Relaxed surfaces of Tl2SnTe5 (I4/mcm)

Miller indices refer to the conventional cell with roughly a = 8.3 Å, c = 15.2 Å. A slab's termination, or an adsorbate's site, needn't be the most stable one. Unless it was free, the lattice is the bulk crystal's, which may come from another functional.

A (100) slab (6 Sn, 30 Te and 12 Tl atoms), relaxed in r2SCAN+rVV10:
48
Lattice="8.3762 0 0 0 15.2287 0 0 0 25.8747" pbc="T T F"
Te 1.524 2.121 7.111
Te 6.853 5.493 7.111
Te 6.853 9.735 7.111
Te 1.524 13.108 7.111
Te 0.088 0 8.675
Sn 0 3.807 8.704
Te 8.288 7.614 8.675
Sn 0 11.422 8.704
Tl 4.188 3.807 8.782
Tl 4.188 11.422 8.782
Tl 3.689 0 8.914
Tl 4.687 7.614 8.914
Te 6.838 2.039 10.235
Te 1.539 5.575 10.235
Te 1.539 9.653 10.235
Te 6.838 13.19 10.235
Te 2.618 2.079 11.405
Te 5.758 5.535 11.405
Te 5.758 9.693 11.405
Te 2.618 13.15 11.405
Tl 0 0 12.937
Te 4.188 0 12.937
Tl 0 3.807 12.937
Sn 4.188 3.807 12.937
Tl 0 7.614 12.937
Te 4.188 7.614 12.937
Tl 0 11.422 12.937
Sn 4.188 11.422 12.937
Te 5.758 2.079 14.469
Te 2.618 5.535 14.469
Te 2.618 9.693 14.469
Te 5.758 13.15 14.469
Te 1.539 2.039 15.639
Te 6.838 5.575 15.639
Te 6.838 9.653 15.639
Te 1.539 13.19 15.639
Tl 4.687 0 16.96
Tl 3.689 7.614 16.96
Tl 4.188 3.807 17.092
Tl 4.188 11.422 17.092
Te 8.288 0 17.2
Sn 0 3.807 17.171
Te 0.088 7.614 17.2
Sn 0 11.422 17.171
Te 6.853 2.121 18.764
Te 1.524 5.493 18.764
Te 1.524 9.735 18.764
Te 6.853 13.108 18.764

A (110) slab (4 Sn, 20 Te and 8 Tl atoms), relaxed in r2SCAN+rVV10 with the first 8 atoms held:
32
Lattice="9.6467 0 0 -2.3737 9.3501 0 0 0 26.2457" pbc="T T F"
Te 7.083 5.746 12.352
Te 3.827 8.279 12.352
Tl 0 0 13.123
Tl 6.642 2.338 13.123
Tl 3.636 4.675 13.123
Tl 0.631 7.013 13.123
Te 3.446 1.071 13.893
Te 0.19 3.604 13.893
Tl 3.765 4.841 7.795
Tl 7.144 9.184 7.795
Te 7.101 5.732 7.92
Te 3.808 8.293 7.92
Sn 8.434 4.695 10.117
Sn 2.476 9.33 10.117
Te 8.446 1.917 10.202
Te 4.838 2.758 10.202
Te 1.483 5.368 10.202
Te 5.455 7.013 10.165
Te -0.22 8.657 10.202
Te 1.818 2.338 10.355
Sn 4.817 0.005 16.065
Te 1.818 2.338 16.103
Sn -1.18 4.67 16.065
Te 7.518 0.677 16.161
Te 5.765 3.998 16.161
Te 2.456 6.572 16.161
Te -1.193 7.453 16.161
Te 5.455 7.013 16.255
Te 3.479 1.045 18.253
Te 0.157 3.63 18.253
Tl 6.642 2.338 18.845
Tl 0.631 7.013 18.845

A (102) slab (8 Sn, 40 Te and 16 Tl atoms), relaxed in r2SCAN+rVV10 with the first 18 atoms held:
64
Lattice="8.3762 0 0 0 22.6396 0 0 0 25.4335" pbc="T T F"
Te 2.639 2.534 10.75
Te 5.737 13.854 10.75
Te 1.549 5.687 12.599
Te 6.827 17.007 12.599
Te 5.737 0.241 12.834
Te 2.639 11.561 12.834
Tl 0 2.561 13.083
Sn 4.188 2.561 13.083
Te 0 8.221 13.083
Tl 4.188 8.221 13.083
Tl 0 13.881 13.083
Sn 4.188 13.881 13.083
Te 0 19.541 13.083
Tl 4.188 19.541 13.083
Te 5.737 4.881 13.332
Te 2.639 16.201 13.332
Te 6.827 10.755 13.567
Te 1.549 22.074 13.567
Te 5.342 6.487 7.16
Sn 3.768 8.82 7.159
Te 3.034 17.807 7.16
Sn 4.608 20.14 7.159
Tl 7.849 8.417 7.406
Tl 0.527 19.737 7.406
Te 1.177 2.954 7.45
Te 7.2 14.274 7.45
Tl 4.393 2.591 7.715
Te 5.713 10.93 7.73
Tl 3.983 13.911 7.715
Te 2.663 22.25 7.73
Te 1.433 5.605 7.976
Te 6.943 16.924 7.976
Te 2.539 8.852 9.819
Te 5.837 20.172 9.819
Tl 4.115 5.799 10.079
Tl 4.261 17.119 10.079
Sn 8.273 5.641 10.328
Te 4.226 11.207 10.291
Tl 8.318 11.309 10.343
Sn 0.103 16.961 10.328
Te 4.15 22.527 10.291
Tl 0.058 22.629 10.343
Te 6.643 3.45 10.383
Te 1.733 14.77 10.383
Te 6.783 8.004 10.573
Te 1.593 19.324 10.573
Te 2.775 2.718 15.442
Te 5.601 14.038 15.442
Te 1.66 8.422 15.602
Te 6.716 19.742 15.602
Tl 0.156 5.277 15.683
Tl 8.221 16.597 15.683
Te 4.404 5.397 15.881
Sn 8.331 10.643 15.937
Tl 3.883 11.163 15.938
Te 3.972 16.717 15.881
Sn 0.045 21.962 15.937
Tl 4.493 22.483 15.938
Te 7.175 1.675 16.433
Te 1.201 12.994 16.433
Te 6.255 7.065 17.35
Te 2.121 18.385 17.35
Te 6.482 9.785 17.86
Te 1.894 21.105 17.86

A (112) slab (6 Sn, 30 Te and 12 Tl atoms), relaxed in r2SCAN+rVV10 with the first 16 atoms held:
48
Lattice="9.6467 0 0 0 11.8457 0 0 0 27.6219" pbc="T T F"
Te 3.446 6.693 11.875
Te 3.446 11.075 11.875
Te 7.546 8.884 12.288
Tl 0 0 12.946
Sn 4.823 2.961 12.946
Tl 0 5.923 12.946
Sn 4.823 8.884 12.946
Te 2.101 2.961 13.604
Te 6.2 0.77 14.017
Te 6.2 5.152 14.017
Te 1.155 8.884 14.821
Tl 3.005 0 15.284
Te 7.828 2.961 15.284
Tl 3.005 5.923 15.284
Te 7.828 8.884 15.284
Te 4.855 8.884 15.747
Te 7.488 0.668 7.287
Te 7.488 5.254 7.287
Sn 8.262 8.884 7.582
Te 1.775 2.961 7.655
Sn 8.644 2.961 8.178
Tl 3.466 6.048 8.589
Tl 3.466 11.72 8.589
Te 0.116 6.841 9.127
Te 5.772 8.884 9.072
Te 0.116 10.927 9.127
Te 4.965 2.961 10.155
Tl 6.743 5.982 10.421
Tl 6.743 11.787 10.421
Te 1.939 2.961 10.525
Te 1.286 8.884 10.805
Te 8.653 2.961 11.022
Te 9.575 0.651 16.77
Te 9.575 5.272 16.77
Te 3.833 2.961 16.997
Tl 6.229 0.293 17.549
Tl 6.229 5.63 17.549
Sn 0.977 8.884 17.611
Sn 1.1 2.961 17.782
Te 7.962 8.884 18.416
Te 2.499 6.805 18.734
Te 2.499 10.963 18.734
Te 4.513 2.961 19.724
Te 7.304 2.961 19.723
Te 4.151 8.884 19.742
Tl 9.012 0.105 20.136
Tl 9.012 5.818 20.136
Te 1.024 2.961 20.487

A (112) slab (6 Sn, 30 Te and 12 Tl atoms), relaxed in r2SCAN+rVV10 with the first 16 atoms held:
48
Lattice="9.6467 0 0 0 11.8457 0 0 0 27.6219" pbc="T T F"
Te 3.446 6.693 11.875
Te 3.446 11.075 11.875
Te 7.546 8.884 12.288
Tl 0 0 12.946
Sn 4.823 2.961 12.946
Tl 0 5.923 12.946
Sn 4.823 8.884 12.946
Te 2.101 2.961 13.604
Te 6.2 0.77 14.017
Te 6.2 5.152 14.017
Te 1.155 8.884 14.821
Tl 3.005 0 15.284
Te 7.828 2.961 15.284
Tl 3.005 5.923 15.284
Te 7.828 8.884 15.284
Te 4.855 8.884 15.747
Te 7.47 0.674 7.306
Te 7.47 5.249 7.306
Te 1.758 2.961 7.649
Sn 8.303 8.884 7.615
Sn 8.633 2.961 8.206
Tl 3.422 5.979 8.586
Tl 3.422 11.789 8.586
Te 5.815 8.884 9.052
Te 0.12 6.827 9.165
Te 0.12 10.941 9.165
Te 4.945 2.961 10.15
Tl 6.726 5.972 10.421
Tl 6.726 11.796 10.421
Te 1.939 2.961 10.528
Te 1.323 8.884 10.802
Te 8.685 2.961 11.053
Te 9.58 0.655 16.766
Te 9.58 5.268 16.766
Te 3.843 2.961 16.988
Tl 6.225 0.249 17.511
Tl 6.225 5.674 17.511
Sn 0.98 8.884 17.609
Sn 1.112 2.961 17.782
Te 7.965 8.884 18.411
Te 2.496 6.805 18.741
Te 2.496 10.963 18.741
Te 4.528 2.961 19.712
Te 7.297 2.961 19.703
Te 4.153 8.884 19.735
Tl 8.994 0.121 20.125
Tl 8.994 5.801 20.125
Te 1.025 2.961 20.486

A (215) slab (10 Sn, 50 Te and 20 Tl atoms), relaxed in r2SCAN+rVV10 with the first 30 atoms held:
80
Lattice="15.2767 0 0 -3.7952 14.7978 0 0 0 26.2527" pbc="T T F"
Te 12.251 2.087 11.089
Tl 8.787 2.665 11.354
Te 1.819 8.948 11.396
Sn -0.749 10.064 11.354
Te 5.31 13.968 11.656
Te 5.919 4.63 11.926
Tl 2.296 5.33 11.945
Te 8.037 12.729 11.945
Te -1.327 6.031 11.963
Te 10.764 11.49 12.234
Sn 5.342 0.596 12.536
Te 2.774 1.712 12.493
Tl 11.083 7.995 12.536
Te 7.618 8.573 12.801
Te 14.129 3.261 13.126
Tl 4.593 10.66 13.126
Te 1.567 12.748 13.452
Sn 7.638 5.927 13.717
Tl -1.898 13.325 13.717
Te 10.207 4.811 13.76
Te -1.579 9.83 14.019
Te 14.307 0.492 14.29
Tl 10.684 1.193 14.308
Te 7.061 1.893 14.326
Te 1.148 8.592 14.308
Te 3.875 7.353 14.597
Tl 4.194 3.858 14.899
Sn 9.935 11.257 14.899
Te 7.366 12.373 14.856
Te 0.729 4.436 15.164
Sn 3.81 8.397 7.294
Te 4.969 12.039 7.501
Te 13.068 5.122 7.644
Te 1.049 8.726 7.726
Te 9.669 1.696 7.825
Tl 12.914 1.715 7.777
Te -2.592 11.874 8.634
Tl 7.128 3.945 8.665
Te 3.963 5.865 8.733
Te 0.623 3.298 9.021
Tl 0.302 6.255 9.009
Te 8.858 13.176 8.991
Sn 6.198 14.067 8.994
Te 12.664 9.206 9.435
Te 5.176 10.026 9.47
Te 3.05 2.308 9.751
Te 6.217 0.832 9.941
Tl 8.726 9.856 9.851
Tl 2.637 12.24 10.055
Sn 12.139 4.752 10.182
Te 9.638 5.825 10.352
Te 5.91 7.072 10.396
Te -0.701 12.745 10.59
Tl 14.961 0.031 10.854
Tl 13.132 6.248 15.623
Te 9.912 8.546 15.677
Te 3.732 13.878 15.696
Sn 0.817 1.782 15.973
Tl 6.363 9.212 16.137
Te 3.377 0.455 16.164
Te 6.777 5.672 16.306
Te 3.66 11.144 16.498
Tl 0.394 11.373 16.475
Te 10.036 4.541 16.621
Te 11.644 12.162 16.925
Te 12.498 3.376 17.115
Sn 3.141 7.091 17.331
Te 0.508 8.061 17.334
Te 9.225 0.432 17.424
Tl 6.424 2.32 17.486
Tl 8.555 14.228 17.452
Te 11.776 9.439 17.623
Te 3.287 4.473 18.135
Te 7.738 11.28 18.524
Tl 0.068 4.844 18.562
Te 0.168 1.251 18.653
Tl 8.435 8.199 18.764
Te 2.909 0.719 18.892
Te 4.855 8.391 19.101
Sn 4.945 11.364 19.121

A (215) slab (16 Sn, 80 Te and 32 Tl atoms), relaxed in r2SCAN+rVV10 with the first 26 atoms held:
128
Lattice="15.2767 0 0 -3.7952 14.7978 0 0 0 33.3422" pbc="T T F"
Tl 4.194 3.858 14.899
Sn 9.935 11.257 14.899
Te 7.366 12.373 14.856
Te 0.729 4.436 15.164
Tl 12.98 6.523 15.49
Te 3.444 13.922 15.49
Te 9.955 8.61 15.815
Te 3.318 0.673 16.123
Sn 0.749 1.789 16.08
Tl 6.49 9.188 16.08
Te 6.809 5.693 16.382
Te 9.536 4.454 16.671
Te 3.623 11.152 16.653
Tl 0 11.853 16.671
Te 11.654 12.554 16.69
Te 12.263 3.215 16.96
Te 0.477 8.235 17.219
Sn 3.046 7.119 17.262
Tl 8.787 14.518 17.262
Te 9.117 0.298 17.527
Tl 6.092 2.386 17.853
Te 11.832 9.784 17.853
Te 3.066 4.473 18.179
Tl -0.399 5.051 18.443
Sn 5.342 12.45 18.443
Te 7.911 11.334 18.486
Sn 3.817 8.335 7.335
Te 13.042 4.978 7.481
Te 5.118 11.878 7.453
Tl 12.982 1.616 7.69
Te 9.723 1.608 7.816
Te 1.047 8.657 7.805
Tl 7.112 3.948 8.725
Te -2.713 11.502 8.657
Te 4.009 5.819 8.772
Tl 0.276 6.099 8.841
Te 0.675 3.185 8.898
Sn 6.262 13.959 8.931
Te 8.928 13.11 9.07
Te 5.119 9.977 9.544
Te 12.765 8.851 9.615
Te 3.095 2.253 9.716
Te 6.308 0.76 9.804
Tl 2.488 12.129 9.809
Tl 8.805 9.834 9.94
Sn 12.104 4.74 10.038
Te 9.607 5.785 10.304
Te 5.891 7.121 10.494
Te -0.814 12.508 10.521
Tl 15.102 0.044 10.847
Te 12.318 2.09 11.003
Tl 8.944 2.421 11.26
Te 1.846 8.817 11.419
Sn -0.734 9.877 11.503
Te -1.301 6.194 11.597
Te 5.321 13.772 11.579
Tl 2.29 5.351 11.93
Te 5.93 4.626 11.973
Te 8.039 12.692 11.963
Te 10.844 11.481 12.282
Sn 5.427 0.542 12.376
Te 2.814 1.663 12.479
Tl 11.019 7.986 12.512
Te 7.588 8.558 12.857
Te 14.2 3.328 13.015
Tl 4.439 10.756 13.174
Te 1.453 12.685 13.169
Sn 7.662 5.948 13.749
Te 10.184 4.755 13.847
Tl -1.927 13.271 13.791
Te 14.262 0.663 14.19
Te 7.047 1.88 14.222
Te -1.531 9.755 14.155
Tl 10.622 1.089 14.316
Te 1.304 8.676 14.3
Te 3.93 7.343 14.595
Te -0.18 1.61 18.71
Te 12.009 7.062 18.991
Te 2.478 0.419 19.125
Tl 8.501 7.561 19.085
Te 4.788 8.367 19.06
Te 1.462 13.927 19.203
Sn 11.448 2.999 19.645
Tl 1.934 10.364 19.569
Te 8.858 4.012 19.788
Te -1.499 10.98 19.982
Te 4.958 5.649 20.176
Te 11.357 0.318 20.336
Tl 10.609 12.951 20.252
Tl 7.915 0.765 20.818
Te 0.964 7.249 20.855
Sn -1.646 8.342 20.888
Te 4.412 12.168 21.047
Te 13.183 4.411 21.271
Te 5.058 2.789 21.394
Te 7.183 10.841 21.406
Te 9.885 9.75 21.703
Tl 1.551 3.781 21.847
Sn 0.612 13.697 21.837
Te 1.893 0.063 21.987
Tl 10.313 6.366 22.167
Te 6.848 6.853 22.212
Tl 3.959 8.586 22.636
Te 13.498 1.51 22.715
Te 0.679 11.025 22.721
Te 9.405 3.049 22.973
Sn 6.835 4.178 22.989
Tl -2.922 11.679 23.215
Tl 6.359 13.869 23.427
Te 12.857 8.154 23.5
Te 9.617 13.576 23.554
Te 0.801 6.949 23.697
Te 2.341 14.683 23.82
Te 3.218 5.676 24.134
Te 6.566 10.515 24.339
Tl 12.494 4.586 24.492
Sn 9.218 9.556 24.473
Tl 3.215 1.915 24.61
Te -0.089 2.667 24.601
Te 2.556 11.998 24.63
Te 9.335 6.967 25.337
Te -1.508 13.749 25.469
Tl 6.155 7.23 25.604
Te 6.408 3.691 25.722
Te 9.034 2.782 25.802
Tl -0.81 10.655 25.789
Sn 10.975 13.929 26.12
Te 10.886 10.926 26.213

A (312) slab (10 Sn, 50 Te and 20 Tl atoms), relaxed in r2SCAN+rVV10 with the first 26 atoms held:
80
Lattice="9.6467 0 0 4.7474 22.1363 0 0 0 27.613" pbc="T T F"
Te 10.865 7.9 11.553
Te 12.293 19.996 12.203
Te 4.938 16.335 12.478
Tl 6.01 3.949 12.556
Sn 7.197 9.483 12.556
Te 11.83 13.7 12.633
Tl 8.384 15.017 12.556
Sn 9.571 20.552 12.556
Te 4.475 10.039 12.908
Te 1.155 -0.001 13.559
Te 7.828 0.39 13.807
Te 2.564 4.442 13.78
Tl 9.015 5.924 13.807
Te 10.202 11.458 13.807
Tl 11.389 16.992 13.807
Te 8.194 18.474 13.833
Te 4.855 0.781 14.054
Te 6.283 12.877 14.705
Te 8.574 9.216 14.98
Sn 1.187 2.365 15.057
Te 5.82 6.581 15.135
Tl 2.374 7.899 15.057
Sn 3.561 13.433 15.057
Tl 4.747 18.967 15.057
Te 8.111 2.921 15.41
Te 9.539 15.016 16.06
Te 9.959 11.995 7.276
Te 9.647 5.87 7.594
Te 5.525 10.458 8.348
Sn 7.491 12.231 8.505
Te 3.648 14.278 8.524
Tl 8.75 8.797 8.739
Te 10.284 14.527 8.807
Te 4.915 18.692 8.818
Tl 11.299 20.077 8.913
Te 7.222 14.912 9.033
Te 7.719 3.54 9.108
Te 4.037 4.981 9.725
Sn 1.346 5.633 9.9
Te 6.214 1.346 9.973
Tl 12.013 11.191 9.97
Sn 3.568 16.579 10.046
Te 8.211 20.839 10.144
Tl 9.277 0.111 10.4
Te 10.508 17.142 10.373
Te 7.185 7.112 11.107
Tl 3.145 2 11.202
Te 9.554 3.538 11.231
Te 8.568 11.544 11.207
Tl 5.289 13.031 11.253
Te 6.495 18.648 11.269
Te 4.222 7.462 11.379
Te 6.595 15.41 16.225
Te 4.245 4.308 16.307
Te 11.777 11.353 16.253
Tl 5.343 9.924 16.354
Tl 7.703 20.866 16.371
Te 3.538 15.823 16.475
Te 10.918 19.271 16.456
Tl 6.459 0.551 17.145
Te 9.829 5.819 17.197
Te 2.542 2.047 17.468
Sn 7.137 6.41 17.607
Tl 8.158 11.7 17.665
Te 4.62 21.524 17.675
Sn 9.527 17.186 17.832
Te 6.859 17.922 17.993
Te 3.382 8.182 18.454
Te 12.776 19.358 18.575
Tl 9.11 2.787 18.651
Tl 11.331 13.607 18.701
Te 5.886 4.218 18.807
Te 10.119 8.585 18.752
Te 4.775 12.341 18.769
Te 7.012 8.701 19.13
Tl 2.72 5.192 19.391
Tl 4.635 15.644 19.533
Te 10.926 16.75 20.092
Te 10.383 10.902 20.368
Sn 3.668 10.305 20.461

A (213) slab (16 Sn, 80 Te and 32 Tl atoms), relaxed in r2SCAN+rVV10 with the first 48 atoms held:
128
Lattice="18.7297 0 0 -3.7459 18.9262 0 0 0 26.4564" pbc="T T F"
Te 13.804 7.682 11.273
Te 11.931 17.145 11.273
Te -0.206 3.472 11.446
Te -2.079 12.935 11.446
Te 1.18 7.926 11.604
Te -0.693 17.389 11.604
Tl 5.619 1.112 11.721
Te 14.984 1.112 11.721
Tl 3.746 10.575 11.721
Te 13.111 10.575 11.721
Te 8.185 3.762 11.838
Te 6.312 13.225 11.838
Te 9.57 8.215 11.996
Te 7.697 17.678 11.996
Te 14.291 4.006 12.169
Te 12.418 13.469 12.169
Sn 7.492 6.4 12.475
Tl 16.857 6.4 12.475
Sn 5.619 15.863 12.475
Tl 14.984 15.863 12.475
Te 3.952 4.295 12.561
Te 2.079 13.758 12.561
Te 1.873 2.224 13.228
Tl 11.238 2.224 13.228
Te 0 11.687 13.228
Tl 9.365 11.687 13.228
Te 18.524 0.153 13.895
Te 16.651 9.616 13.895
Tl 3.746 7.512 13.982
Sn 13.111 7.512 13.982
Tl 1.873 16.975 13.982
Sn 11.238 16.975 13.982
Te 8.185 0.443 14.287
Te 6.312 9.906 14.287
Te 11.032 5.697 14.46
Te 9.159 15.16 14.46
Te 14.291 0.687 14.618
Te 12.418 10.15 14.618
Te 7.492 3.336 14.735
Tl 16.857 3.336 14.735
Te 5.619 12.799 14.735
Tl 14.984 12.799 14.735
Te 0.693 5.986 14.852
Te -1.18 15.449 14.852
Te 3.952 0.976 15.01
Te 2.079 10.439 15.01
Te 6.799 6.23 15.183
Te 4.926 15.693 15.183
Sn 9.677 3.073 7.556
Te 12.88 16.715 7.698
Tl 3.701 16.885 7.846
Tl -0.077 3.451 7.91
Te 11.054 14.444 7.926
Te 12.723 5.019 7.962
Tl -1.815 12.439 8.007
Te 6.859 15.411 8.12
Te 2.631 5.211 8.3
Te 8.765 5.594 8.334
Te 0.626 14.712 8.262
Te 7.439 1.366 8.411
Te 5.364 10.779 8.494
Tl 10.976 8.066 8.826
Te 13.789 10.836 8.786
Te 15.703 1.6 8.941
Te 1.138 11.375 8.932
Sn 7.093 12.883 8.95
Te 15.028 15.387 8.878
Te 3.131 2.078 8.981
Te 1.788 8.7 8.986
Te 17.024 6.011 9.067
Tl 9.378 18.123 9.069
Te 0.075 18.282 9.066
Tl 5.885 4.244 9.327
Te 9.604 11.79 9.26
Sn 14.91 4.296 9.42
Sn 13.113 13.417 9.475
Tl 3.544 13.584 9.471
Te 11.415 2.089 9.641
Te 7.527 9.354 10.028
Tl 0.412 0.474 10.173
Te 9.363 0.197 10.25
Tl -1.85 9.509 10.392
Te 5.498 7.456 10.811
Sn 1.911 5.239 10.912
Tl 11.174 5.212 10.868
Sn 0.022 14.703 10.909
Tl 9.408 14.848 10.963
Te 3.44 16.821 11.025
Te 13.417 16.017 15.431
Sn -0.038 8.672 15.544
Tl 7.448 17.989 15.493
Sn -1.894 18.135 15.547
Te 15.104 6.456 15.645
Tl 9.429 8.7 15.588
Tl 3.723 4.403 16.064
Te 11.24 13.715 16.206
Tl 1.461 13.438 16.284
Te 13.075 4.558 16.428
Te 9.188 11.823 16.815
Tl 17.059 0.327 16.985
Sn 7.49 0.494 16.982
Sn 5.693 9.615 17.036
Tl 14.717 9.668 17.13
Te 10.999 2.121 17.196
Te 3.579 7.901 17.389
Te -1.948 14.556 17.391
Tl 7.479 14.715 17.387
Sn 13.51 1.029 17.507
Te 0.735 2.536 17.525
Te 0.085 5.211 17.47
Te -1.258 11.833 17.476
Te 4.9 12.312 17.515
Tl 9.627 5.845 17.63
Te 1.829 17.451 17.578
Te 6.813 3.075 17.67
Te 15.239 3.132 17.962
Te 13.164 12.546 18.045
Te 11.838 8.318 18.122
Te -0.758 8.701 18.156
Te -2.499 18.126 18.195
Te 9.998 17.427 18.336
Tl 3.688 1.473 18.449
Te 7.88 8.893 18.494
Tl 1.95 10.46 18.547
Te 5.803 18.393 18.53
Tl 13.156 15.953 18.611
Te 3.977 16.123 18.758
Sn 10.925 10.839 18.901

A (213) slab (16 Sn, 80 Te and 32 Tl atoms), relaxed in r2SCAN+rVV10 with the first 48 atoms held:
128
Lattice="18.7297 0 0 -3.7459 18.9262 0 0 0 26.4564" pbc="T T F"
Te 13.804 7.682 11.273
Te 11.931 17.145 11.273
Te -0.206 3.472 11.446
Te -2.079 12.935 11.446
Te 1.18 7.926 11.604
Te -0.693 17.389 11.604
Tl 5.619 1.112 11.721
Te 14.984 1.112 11.721
Tl 3.746 10.575 11.721
Te 13.111 10.575 11.721
Te 8.185 3.762 11.838
Te 6.312 13.225 11.838
Te 9.57 8.215 11.996
Te 7.697 17.678 11.996
Te 14.291 4.006 12.169
Te 12.418 13.469 12.169
Sn 7.492 6.4 12.475
Tl 16.857 6.4 12.475
Sn 5.619 15.863 12.475
Tl 14.984 15.863 12.475
Te 3.952 4.295 12.561
Te 2.079 13.758 12.561
Te 1.873 2.224 13.228
Tl 11.238 2.224 13.228
Te 0 11.687 13.228
Tl 9.365 11.687 13.228
Te 18.524 0.153 13.895
Te 16.651 9.616 13.895
Tl 3.746 7.512 13.982
Sn 13.111 7.512 13.982
Tl 1.873 16.975 13.982
Sn 11.238 16.975 13.982
Te 8.185 0.443 14.287
Te 6.312 9.906 14.287
Te 11.032 5.697 14.46
Te 9.159 15.16 14.46
Te 14.291 0.687 14.618
Te 12.418 10.15 14.618
Te 7.492 3.336 14.735
Tl 16.857 3.336 14.735
Te 5.619 12.799 14.735
Tl 14.984 12.799 14.735
Te 0.693 5.986 14.852
Te -1.18 15.449 14.852
Te 3.952 0.976 15.01
Te 2.079 10.439 15.01
Te 6.799 6.23 15.183
Te 4.926 15.693 15.183
Sn 10.06 3.241 7.559
Te 12.906 16.765 7.727
Tl 3.442 17.091 7.839
Tl -0.078 3.436 7.939
Te 12.737 5.058 7.886
Te 11.055 14.49 7.932
Tl -1.813 12.41 8.026
Te 6.741 15.446 8.122
Te 2.642 5.204 8.307
Te 0.611 14.695 8.261
Te 7.562 1.442 8.358
Te 8.763 5.588 8.443
Te 5.362 10.81 8.489
Tl 10.755 8.159 8.819
Te 13.767 10.852 8.772
Te 15.678 1.573 8.933
Te 1.141 11.359 8.947
Sn 7.083 12.927 8.931
Te 15.04 15.389 8.867
Te 3.146 2.029 8.99
Te 1.77 8.686 8.98
Te -0.027 18.221 9.01
Te 16.984 5.992 9.059
Tl 9.302 17.998 9.059
Te 9.606 11.848 9.174
Tl 5.905 4.213 9.326
Sn 14.877 4.259 9.405
Sn 13.111 13.435 9.471
Tl 3.57 13.654 9.454
Te 11.475 2.002 9.761
Te 7.504 9.422 10.07
Tl 0.376 0.451 10.181
Te 9.293 0.276 10.288
Tl 16.83 9.496 10.397
Tl 11.183 5.229 10.839
Te 5.517 7.468 10.795
Sn 1.913 5.237 10.912
Sn 0.022 14.7 10.913
Tl 9.414 14.828 11.009
Te 3.429 16.821 11.029
Te 13.427 16.017 15.428
Tl 7.443 18.009 15.447
Sn -0.04 8.675 15.545
Sn -1.895 18.137 15.544
Tl 9.42 8.683 15.617
Te 15.086 6.443 15.662
Tl 3.773 4.416 16.06
Te 11.309 13.636 16.169
Tl 1.497 13.461 16.275
Te 13.098 4.489 16.386
Te 9.128 11.91 16.695
Tl 17.032 0.258 17.003
Sn 7.492 0.477 16.986
Sn 5.726 9.653 17.052
Tl 14.697 9.698 17.13
Te 10.997 2.064 17.283
Te 3.619 7.92 17.398
Te -1.846 14.616 17.447
Tl 7.555 14.84 17.397
Sn 13.52 0.984 17.526
Te 0.732 2.552 17.509
Te 0.103 5.225 17.477
Te -1.273 11.883 17.467
Te 4.925 12.339 17.524
Tl 9.847 5.753 17.637
Te 1.817 17.448 17.59
Te 6.836 3.06 17.685
Te 15.241 3.102 17.968
Te 11.84 8.323 18.014
Te -0.769 8.707 18.149
Te 13.041 12.469 18.098
Te -2.483 18.143 18.195
Te 10.115 17.392 18.334
Tl 3.686 1.502 18.43
Tl 1.951 10.476 18.517
Te 5.802 18.348 18.524
Te 7.866 8.853 18.57
Tl 13.414 15.746 18.617
Te 3.951 16.073 18.729
Sn 10.543 10.67 18.898

A (314) slab (10 Sn, 50 Te and 20 Tl atoms), relaxed in r2SCAN+rVV10 with the first 28 atoms held:
80
Lattice="9.6467 0 0 -2.3737 25.4697 0 0 0 26.1331" pbc="T T F"
Te 7.546 8.506 11.367
Te 4.791 14.801 11.549
Te 6.2 4.399 11.606
Te 3.446 10.695 11.787
Te 7.828 1.897 11.979
Sn 4.823 8.264 11.979
Te 1.818 14.631 11.979
Sn -1.187 20.999 11.979
Te 0.19 18.568 12.171
Te -1.155 14.461 12.41
Te 7.083 24.863 12.353
Te 5.737 20.757 12.592
Tl 3.005 4.651 13.067
Tl 0 11.019 13.067
Tl 6.642 17.386 13.067
Tl 3.636 23.753 13.067
Te 3.909 1.28 13.541
Te 1.155 7.576 13.723
Te 0.19 22.644 13.78
Te -0.19 3.47 13.962
Sn 1.187 1.038 14.154
Te 7.828 7.406 14.154
Sn 4.823 13.773 14.154
Te 1.818 20.141 14.154
Te 6.2 11.342 14.346
Te 3.446 17.638 14.527
Te 4.855 7.236 14.584
Te 2.101 13.532 14.766
Sn 8.505 10.086 7.239
Te 4.072 3.769 7.314
Te 0.113 7.514 7.884
Te 5.538 16.159 7.874
Te 5.81 9.9 8.01
Te 7.268 13.9 8.025
Te 1.527 4.035 8.377
Tl 6.434 6.832 8.552
Tl 0.736 19.177 8.754
Tl 3.288 12.605 9.033
Te 1.708 15.814 9.088
Tl 7.091 24.96 9.141
Te 0.058 11.643 9.397
Te -0.988 21.957 9.428
Te 7.14 17.798 9.477
Te 6.199 0.348 9.813
Sn 4.824 2.731 9.822
Te 1.68 9.062 9.792
Sn -0.94 15.467 9.819
Te 2.407 21.714 10.036
Te 5.165 21.781 9.986
Te 3.408 6.687 10.196
Te 2.084 2.127 10.386
Tl 6.586 11.755 10.692
Tl 0.877 24.392 10.846
Tl -0.097 5.839 11.022
Tl 3.538 18.09 11.113
Tl 0.175 16.424 15.108
Tl 6.27 3.679 15.198
Tl 2.969 10.224 15.269
Tl 6.478 23.031 15.271
Te 7.291 19.574 15.51
Te 4.569 0.213 16.048
Te 6.295 15.302 15.993
Te 7.314 0.39 16.062
Te 3.369 21.752 16.08
Te 8.186 13.147 16.212
Sn 1.084 6.522 16.333
Sn 4.714 19.285 16.484
Te 2.608 4.285 16.558
Te 1.024 0.018 16.669
Te 8.006 6.251 16.904
Tl -0.014 21.617 16.878
Tl 5.994 9.952 17.292
Te -0.108 10.358 17.293
Tl -0.278 2.985 17.449
Tl 3.269 15.577 17.457
Te 3.838 12.415 17.847
Te 1.934 8.552 18.045
Te 0.011 14.68 18.128
Te 4.298 18.257 18.905
Sn 1.302 12.218 19.153
